Relaxed surfaces of CsSi6Ta24Te24 (P4/m)

Miller indices refer to the conventional cell with roughly a = 10.4 Å, c = 14.4 Å. A slab's termination, or an adsorbate's site, needn't be the most stable one. Unless it was free, the lattice is the bulk crystal's, which may come from another functional.

A (101) slab (2 Cs, 12 Si, 48 Ta and 48 Te atoms), relaxed in r2SCAN+rVV10 with the first 82 atoms held:
110
Lattice="10.4568 0 0 0 17.7899 0 0 0 37.7895" pbc="T T F"
Te 3.532 12.522 12.506
Ta 0.703 12.306 12.812
Si 0 16.496 13.165
Ta 2.177 0.089 13.299
Ta 2.037 14.919 13.297
Te 6.704 14.798 13.454
Ta 1.034 2.811 13.629
Te 1.803 5.635 13.833
Cs 5.228 8.57 13.869
Te 8.653 11.506 13.905
Ta 9.423 14.33 14.108
Te 3.753 2.343 14.283
Ta 8.42 2.221 14.44
Ta 8.28 17.051 14.439
Si 0 0.644 14.573
Ta 9.754 4.835 14.926
Te 9.22 7.707 15.058
Te 6.925 4.618 15.231
Te 3.528 16.409 15.323
Te 1.232 13.316 15.494
Ta 0.704 16.186 15.63
Si 0 2.583 15.981
Ta 2.037 1.006 16.114
Ta 2.177 3.968 16.119
Te 6.704 0.894 16.277
Ta 1.032 6.694 16.451
Te 1.803 9.512 16.65
Te 8.659 15.392 16.723
Ta 9.423 0.416 16.925
Te 3.759 6.224 17.098
Ta 8.279 3.142 17.256
Ta 8.42 6.104 17.264
Si 0 4.525 17.392
Ta 9.754 8.719 17.748
Te 9.224 11.582 17.881
Te 6.925 8.496 18.048
Te 3.532 2.498 18.149
Te 1.232 17.202 18.317
Ta 0.703 2.275 18.449
Si 0 6.469 18.805
Ta 2.036 4.89 18.934
Ta 2.177 7.852 18.941
Te 6.698 4.77 19.099
Ta 1.034 10.578 19.273
Te 8.653 1.482 19.548
Te 1.798 13.392 19.475
Ta 9.425 4.3 19.746
Te 3.753 10.1 19.92
Ta 8.279 7.026 20.079
Ta 8.42 9.988 20.084
Si 0 8.411 20.216
Ta 9.752 12.598 20.567
Te 9.224 15.468 20.704
Te 6.929 12.375 20.874
Te 3.532 6.376 20.966
Te 1.237 3.288 21.14
Ta 0.703 6.159 21.271
Si 0 10.35 21.625
Ta 2.037 8.773 21.757
Ta 2.177 11.733 21.759
Te 6.704 8.652 21.914
Ta 1.034 14.454 22.089
Cs 5.228 2.424 22.329
Te 1.803 17.278 22.292
Te 8.653 5.36 22.365
Ta 9.423 8.183 22.568
Te 3.753 13.986 22.743
Ta 8.28 10.905 22.898
Ta 8.42 13.865 22.9
Si 0 12.288 23.032
Ta 9.754 16.478 23.386
Te 9.22 1.56 23.517
Te 6.925 16.262 23.691
Te 3.528 10.262 23.783
Te 1.232 7.17 23.953
Ta 0.704 10.039 24.09
Si 0 14.226 24.441
Ta 2.037 12.649 24.573
Ta 2.177 15.612 24.578
Te 6.704 12.537 24.737
Ta 1.032 0.548 24.911
Te 8.659 9.245 25.182
Te 1.503 13.953 7.937
Te 9.328 17.624 9.281
Te 7.303 13.983 9.375
Ta 9.875 14.906 9.351
Ta 2.175 14.051 10.573
Ta 1.025 16.695 10.889
Te 1.799 1.715 10.994
Te 3.772 16.203 11.34
Ta 8.498 16.084 11.626
Si 0.011 14.374 11.684
Ta 8.248 13.271 11.823
Ta 9.754 0.918 12.106
Te 9.228 3.811 12.218
Te 6.94 0.678 12.353
Ta 9.429 12.081 25.393
Te 3.713 0.105 25.52
Ta 8.287 14.811 25.714
Ta 8.505 17.719 25.685
Si 0.02 16.147 25.788
Te 3.537 14.244 26.633
Te 1.232 11.055 26.788
Ta 0.727 13.952 26.902
Si 0.023 0.403 27.233
Ta 1.989 16.572 27.315
Te 6.806 16.484 27.527
Te 8.687 13.249 28.036
Ta 9.503 16.004 28.105
Te 1.243 15.023 29.523
